Relaxed structures: CuPd5P2As2

Biaxial strain was applied to CuPd5P2As2 in the (010) plane. Positive strain is tensile. Indices refer to the conventional cell of the ordered crystal (Fmm2). The atoms and the rest of the lattice relaxed, so that the only stress is the imposed one.

CuPd5P2As2 (Fmm2), -2.4% biaxial strain in the (010) plane, relaxed in PBEsol (VASP):
{"group": "Fmm2", "cell": {"a": 7.499, "b": 8.473, "c": 10.731}, "sites": [["As", "8c", 0, 0.2486, 0.5682], ["Cu", "4a", 0, 0, 0.4424], ["P", "8d", 0.2494, 0, 0.3137], ["Pd", "4a", 0, 0, 0.1934], ["Pd", "4a", 0, 0, 0.6886], ["Pd", "4a", 0, 0, 0.9431], ["Pd", "8b", 0.25, 0.25, 0.4123]]}

CuPd5P2As2 (Fmm2), -1.2% biaxial strain in the (010) plane, relaxed in PBEsol (VASP):
{"group": "Fmm2", "cell": {"a": 7.591, "b": 8.359, "c": 10.863}, "sites": [["As", "8c", 0, 0.2483, 0.5675], ["Cu", "4a", 0, 0, 0.4406], ["P", "8d", 0.2491, 0, 0.3127], ["Pd", "4a", 0, 0, 0.1931], ["Pd", "4a", 0, 0, 0.6899], ["Pd", "4a", 0, 0, 0.9416], ["Pd", "8b", 0.25, 0.25, 0.4153]]}

CuPd5P2As2 (Fmm2), +1.2% biaxial strain in the (010) plane, relaxed in PBEsol (VASP):
{"group": "Fmm2", "cell": {"a": 7.775, "b": 8.121, "c": 11.126}, "sites": [["As", "8c", 0, 0.2467, 0.5661], ["Cu", "4a", 0, 0, 0.435], ["P", "8d", 0.2486, 0, 0.3111], ["Pd", "4a", 0, 0, 0.1928], ["Pd", "4a", 0, 0, 0.6936], ["Pd", "4a", 0, 0, 0.9392], ["Pd", "8b", 0.25, 0.25, 0.4206]]}

CuPd5P2As2 (Fmm2), +2.4% biaxial strain in the (010) plane, relaxed in PBEsol (VASP):
{"group": "Fmm2", "cell": {"a": 7.867, "b": 7.948, "c": 11.258}, "sites": [["As", "8c", 0, 0.2413, 0.5657], ["Cu", "4a", 0, 0, 0.4265], ["P", "8d", 0.2469, 0, 0.3097], ["Pd", "4a", 0, 0, 0.1896], ["Pd", "4a", 0, 0, 0.7005], ["Pd", "4a", 0, 0, 0.9404], ["Pd", "8b", 0.25, 0.25, 0.4241]]}

CuPd5P2As2 (Fmm2), +2.4% biaxial strain in the (010) plane, other dimensions held, relaxed in PBEsol (VASP):
{"group": "Fmm2", "cell": {"a": 7.867, "b": 8.243, "c": 11.258}, "sites": [["As", "8c", 0, 0.2469, 0.5643], ["Cu", "4a", 0, 0, 0.4348], ["P", "8d", 0.249, 0, 0.3128], ["Pd", "4a", 0, 0, 0.1935], ["Pd", "4a", 0, 0, 0.6942], ["Pd", "4a", 0, 0, 0.9393], ["Pd", "8b", 0.25, 0.25, 0.4201]]}
